Relaxed structures from a DFT study of Ti(cyclo[CCHCHCHCHCH])(C6H6) adsorbed on Al-terminated γ-TiAl(110)

They can include metastable forms and reference structures, such as a clean host or a free molecule. Learned potentials proposed many of the starting structures, and made any amorphous part.

A slab (Al64C12H11Ti49), relaxed in rev-vdW-DF2 with the first 64 atoms held:
136
Lattice="13.8647 0 0 -4.3372 13.1689 0 0 0 27.5" pbc="T T F"
Al 5.795 0.823 6
Al 12.727 0.823 6
Al 3.519 2.469 6
Al 10.452 2.469 6
Al 1.244 4.115 6
Al 8.177 4.115 6
Al -1.031 5.761 6
Al 5.901 5.761 6
Al 3.626 7.407 6
Al 10.559 7.407 6
Al 1.351 9.054 6
Al 8.283 9.054 6
Al -0.924 10.7 6
Al 6.008 10.7 6
Al -3.2 12.346 6
Al 3.733 12.346 6
Ti 3.466 0 7.404
Ti 10.399 0 7.404
Ti 1.191 1.646 7.404
Ti 8.123 1.646 7.404
Ti -1.084 3.292 7.404
Ti 5.848 3.292 7.404
Ti 3.573 4.938 7.404
Ti 10.505 4.938 7.404
Ti 1.298 6.584 7.404
Ti 8.23 6.584 7.404
Ti -0.978 8.23 7.404
Ti 5.955 8.23 7.404
Ti -3.253 9.877 7.404
Ti 3.679 9.877 7.404
Ti 1.404 11.523 7.404
Ti 8.337 11.523 7.404
Al 5.795 0.823 8.808
Al 12.727 0.823 8.808
Al 3.519 2.469 8.808
Al 10.452 2.469 8.808
Al 1.244 4.115 8.808
Al 8.177 4.115 8.808
Al -1.031 5.761 8.808
Al 5.901 5.761 8.808
Al 3.626 7.407 8.808
Al 10.559 7.407 8.808
Al 1.351 9.054 8.808
Al 8.283 9.054 8.808
Al -0.924 10.7 8.808
Al 6.008 10.7 8.808
Al -3.2 12.346 8.808
Al 3.733 12.346 8.808
Ti 3.466 0 10.212
Ti 10.399 0 10.212
Ti 1.191 1.646 10.212
Ti 8.123 1.646 10.212
Ti -1.084 3.292 10.212
Ti 5.848 3.292 10.212
Ti 3.573 4.938 10.212
Ti 10.505 4.938 10.212
Ti 1.298 6.584 10.212
Ti 8.23 6.584 10.212
Ti -0.978 8.23 10.212
Ti 5.955 8.23 10.212
Ti -3.253 9.877 10.212
Ti 3.679 9.877 10.212
Ti 1.404 11.523 10.212
Ti 8.337 11.523 10.212
Al 5.787 0.827 11.628
Al 12.732 0.821 11.611
Al 3.516 2.473 11.634
Al 10.445 2.466 11.62
Al 1.233 4.118 11.636
Al 8.172 4.117 11.638
Al 5.9 5.763 11.63
Al 3.626 7.41 11.635
Al 10.568 7.393 11.616
Al 8.288 9.047 11.619
Al 1.365 9.057 11.63
Al -0.92 10.707 11.626
Al 6.011 10.699 11.623
Al -3.195 12.342 11.628
Al 3.732 12.345 11.622
Al -1.037 5.757 11.657
Ti 3.465 0.007 13.049
Ti 10.395 0.012 13.027
Ti 1.182 1.645 13.048
Ti 8.097 1.626 13.028
Ti 3.565 4.944 13.048
Ti 10.487 4.897 13.048
Ti 8.238 6.577 13.042
Ti 5.965 8.235 13.047
Ti -0.929 8.273 13.038
Ti 1.412 11.53 13.046
Ti 8.346 11.512 13.021
Ti 5.855 3.3 13.064
Ti 12.75 3.282 13.067
Ti 1.282 6.589 13.072
Ti -3.233 9.846 13.052
Ti 3.698 9.892 13.053
Al 12.732 0.784 14.317
Al 10.592 7.376 14.332
Al 8.293 9.062 14.328
Al 5.791 0.827 14.367
Al 3.515 2.474 14.363
Al 1.237 4.112 14.368
Al 8.171 4.116 14.435
Al 5.895 5.761 14.363
Al 3.632 7.415 14.364
Al 1.372 9.066 14.373
Al -0.916 10.707 14.37
Al 6.024 10.719 14.356
Al -3.197 12.33 14.351
Al 3.749 12.366 14.369
Al 10.429 2.443 14.479
Al -1.018 5.752 14.453
Ti 10.606 4.844 15.888
C 10.615 2.44 16.54
H 10.621 8.128 16.468
H 8.494 2.025 16.735
H 12.781 2.575 16.661
H 8.394 7.016 16.69
C 10.558 7.08 16.791
C 11.872 2.194 17.142
C 9.29 6.511 17.057
H -1.134 6.92 17.09
C 9.485 1.886 17.181
C -2.091 6.41 17.198
C 9.188 5.269 17.711
H 8.214 4.823 17.91
C 11.636 5.274 18.028
C 11.99 1.483 18.336
C 10.377 4.702 18.259
C 9.594 1.149 18.36
H -1.337 4.781 18.417
H 8.701 0.721 18.822
H 12.974 1.32 18.782
H 10.311 3.786 18.842
C 10.848 0.956 18.947
H 10.938 0.383 19.871

A slab (Al64C12H11Ti49), relaxed in rev-vdW-DF2 with the first 64 atoms held:
136
Lattice="13.8647 0 0 -4.3372 13.1689 0 0 0 27.5" pbc="T T F"
Al 5.795 0.823 6
Al 12.727 0.823 6
Al 3.519 2.469 6
Al 10.452 2.469 6
Al 1.244 4.115 6
Al 8.177 4.115 6
Al -1.031 5.761 6
Al 5.901 5.761 6
Al 3.626 7.407 6
Al 10.559 7.407 6
Al 1.351 9.054 6
Al 8.283 9.054 6
Al -0.924 10.7 6
Al 6.008 10.7 6
Al -3.2 12.346 6
Al 3.733 12.346 6
Ti 3.466 0 7.404
Ti 10.399 0 7.404
Ti 1.191 1.646 7.404
Ti 8.123 1.646 7.404
Ti -1.084 3.292 7.404
Ti 5.848 3.292 7.404
Ti 3.573 4.938 7.404
Ti 10.505 4.938 7.404
Ti 1.298 6.584 7.404
Ti 8.23 6.584 7.404
Ti -0.978 8.23 7.404
Ti 5.955 8.23 7.404
Ti -3.253 9.877 7.404
Ti 3.679 9.877 7.404
Ti 1.404 11.523 7.404
Ti 8.337 11.523 7.404
Al 5.795 0.823 8.808
Al 12.727 0.823 8.808
Al 3.519 2.469 8.808
Al 10.452 2.469 8.808
Al 1.244 4.115 8.808
Al 8.177 4.115 8.808
Al -1.031 5.761 8.808
Al 5.901 5.761 8.808
Al 3.626 7.407 8.808
Al 10.559 7.407 8.808
Al 1.351 9.054 8.808
Al 8.283 9.054 8.808
Al -0.924 10.7 8.808
Al 6.008 10.7 8.808
Al -3.2 12.346 8.808
Al 3.733 12.346 8.808
Ti 3.466 0 10.212
Ti 10.399 0 10.212
Ti 1.191 1.646 10.212
Ti 8.123 1.646 10.212
Ti -1.084 3.292 10.212
Ti 5.848 3.292 10.212
Ti 3.573 4.938 10.212
Ti 10.505 4.938 10.212
Ti 1.298 6.584 10.212
Ti 8.23 6.584 10.212
Ti -0.978 8.23 10.212
Ti 5.955 8.23 10.212
Ti -3.253 9.877 10.212
Ti 3.679 9.877 10.212
Ti 1.404 11.523 10.212
Ti 8.337 11.523 10.212
Al 5.788 0.826 11.628
Al 12.733 0.82 11.61
Al 3.518 2.473 11.634
Al 10.446 2.466 11.62
Al 1.235 4.118 11.635
Al 8.174 4.116 11.64
Al 5.902 5.762 11.63
Al 3.627 7.41 11.634
Al 10.568 7.394 11.616
Al 8.289 9.046 11.619
Al 1.365 9.056 11.629
Al -0.919 10.706 11.627
Al 6.011 10.698 11.624
Al -3.195 12.342 11.629
Al 3.733 12.344 11.623
Al -1.036 5.758 11.656
Ti 3.466 0.007 13.049
Ti 10.396 0.011 13.029
Ti 1.184 1.645 13.048
Ti 8.1 1.624 13.032
Ti 3.569 4.943 13.047
Ti 10.492 4.899 13.047
Ti 8.24 6.574 13.043
Ti 5.966 8.233 13.047
Ti -0.928 8.272 13.038
Ti 1.413 11.528 13.046
Ti 8.346 11.511 13.022
Ti 5.858 3.299 13.065
Ti 12.756 3.285 13.06
Ti 1.285 6.589 13.07
Ti -3.232 9.846 13.053
Ti 3.698 9.889 13.053
Al 12.734 0.783 14.316
Al 10.595 7.375 14.334
Al 8.294 9.06 14.328
Al 5.793 0.825 14.368
Al 3.517 2.473 14.363
Al 1.241 4.114 14.366
Al 8.176 4.11 14.443
Al 5.897 5.758 14.364
Al 3.633 7.413 14.363
Al 1.373 9.064 14.373
Al -0.915 10.707 14.37
Al 6.025 10.716 14.356
Al -3.196 12.33 14.352
Al 3.75 12.362 14.37
Al 10.431 2.444 14.476
Al -1.014 5.754 14.453
Ti 10.61 4.84 15.889
C 10.698 2.448 16.529
H 10.574 8.124 16.469
H 12.857 2.699 16.578
H 8.363 6.977 16.679
H 8.61 1.918 16.791
C 10.526 7.076 16.793
C 11.987 2.269 17.087
C 9.265 6.487 17.051
H -1.165 6.952 17.105
C 9.621 1.828 17.202
C -2.116 6.429 17.213
C 9.179 5.246 17.709
H 8.211 4.786 17.904
C 11.626 5.29 18.038
C 12.183 1.561 18.274
C 10.375 4.696 18.26
C 9.813 1.087 18.369
H -1.342 4.812 18.433
H 13.19 1.454 18.686
H 10.321 3.776 18.838
H 8.962 0.603 18.855
C 11.095 0.963 18.914
H 11.247 0.388 19.83

A slab (Al64C12H11Ti49), relaxed in rev-vdW-DF2 with the first 64 atoms held:
136
Lattice="13.8647 0 0 -4.3372 13.1689 0 0 0 27.5" pbc="T T F"
Al 5.795 0.823 6
Al 12.727 0.823 6
Al 3.519 2.469 6
Al 10.452 2.469 6
Al 1.244 4.115 6
Al 8.177 4.115 6
Al -1.031 5.761 6
Al 5.901 5.761 6
Al 3.626 7.407 6
Al 10.559 7.407 6
Al 1.351 9.054 6
Al 8.283 9.054 6
Al -0.924 10.7 6
Al 6.008 10.7 6
Al -3.2 12.346 6
Al 3.733 12.346 6
Ti 3.466 0 7.404
Ti 10.399 0 7.404
Ti 1.191 1.646 7.404
Ti 8.123 1.646 7.404
Ti -1.084 3.292 7.404
Ti 5.848 3.292 7.404
Ti 3.573 4.938 7.404
Ti 10.505 4.938 7.404
Ti 1.298 6.584 7.404
Ti 8.23 6.584 7.404
Ti -0.978 8.23 7.404
Ti 5.955 8.23 7.404
Ti -3.253 9.877 7.404
Ti 3.679 9.877 7.404
Ti 1.404 11.523 7.404
Ti 8.337 11.523 7.404
Al 5.795 0.823 8.808
Al 12.727 0.823 8.808
Al 3.519 2.469 8.808
Al 10.452 2.469 8.808
Al 1.244 4.115 8.808
Al 8.177 4.115 8.808
Al -1.031 5.761 8.808
Al 5.901 5.761 8.808
Al 3.626 7.407 8.808
Al 10.559 7.407 8.808
Al 1.351 9.054 8.808
Al 8.283 9.054 8.808
Al -0.924 10.7 8.808
Al 6.008 10.7 8.808
Al -3.2 12.346 8.808
Al 3.733 12.346 8.808
Ti 3.466 0 10.212
Ti 10.399 0 10.212
Ti 1.191 1.646 10.212
Ti 8.123 1.646 10.212
Ti -1.084 3.292 10.212
Ti 5.848 3.292 10.212
Ti 3.573 4.938 10.212
Ti 10.505 4.938 10.212
Ti 1.298 6.584 10.212
Ti 8.23 6.584 10.212
Ti -0.978 8.23 10.212
Ti 5.955 8.23 10.212
Ti -3.253 9.877 10.212
Ti 3.679 9.877 10.212
Ti 1.404 11.523 10.212
Ti 8.337 11.523 10.212
Al 5.791 0.821 11.628
Al 12.718 0.834 11.633
Al 3.522 2.469 11.629
Al 1.259 4.123 11.616
Al 8.185 4.11 11.628
Al -1.032 5.779 11.617
Al 5.907 5.756 11.63
Al 3.626 7.406 11.627
Al 10.559 7.41 11.631
Al 1.351 9.054 11.627
Al 8.284 9.053 11.63
Al -0.928 10.704 11.629
Al 6.008 10.68 11.614
Al 3.716 12.339 11.616
Al -3.209 12.354 11.636
Al 10.462 2.46 11.652
Ti 3.459 0 13.045
Ti 8.121 1.635 13.044
Ti 1.189 1.659 13.043
Ti 5.851 3.284 13.047
Ti -1.04 3.361 12.98
Ti 3.584 4.941 13.045
Ti 1.299 6.587 13.043
Ti 8.238 6.585 13.045
Ti -0.977 8.248 13.044
Ti 5.952 8.211 13.043
Ti 3.678 9.875 13.043
Ti 10.606 9.887 13.05
Ti 1.394 11.519 13.046
Ti 6.015 13.098 12.97
Ti 10.513 4.927 13.06
Ti 8.328 11.533 13.053
Al 8.185 4.126 14.334
Al 6.004 10.682 14.346
Al 5.788 0.817 14.359
Al 12.749 0.85 14.415
Al 3.519 2.468 14.362
Al 1.249 4.12 14.36
Al -1.029 5.777 14.352
Al 5.91 5.753 14.368
Al 3.627 7.405 14.363
Al 10.562 7.412 14.361
Al 1.349 9.055 14.364
Al 8.28 9.054 14.361
Al -0.931 10.707 14.369
Al 3.734 12.348 14.365
Al -3.207 12.36 14.376
Al 10.4 2.427 14.511
C 11.629 1.699 16.068
H 12.489 3.707 16.333
H 6.485 12.819 16.275
H 7.616 2.49 16.609
C 11.332 0.458 16.802
C 12.282 2.761 16.838
H 8.683 4.619 17.433
C 8.162 2.499 17.555
H 7.887 0.372 17.881
Ti 10.428 2.121 17.893
C 8.768 3.702 18.018
C 11.705 0.302 18.161
C 12.63 2.593 18.195
C 8.317 1.295 18.271
H -0.787 3.421 18.747
H 7.129 12.543 18.682
C 12.319 1.378 18.87
C 9.482 3.703 19.251
C 9.076 1.285 19.483
H 9.949 4.619 19.609
H 12.546 1.27 19.929
H 9.212 0.356 20.034
C 9.62 2.503 19.99
H 10.176 2.5 20.926
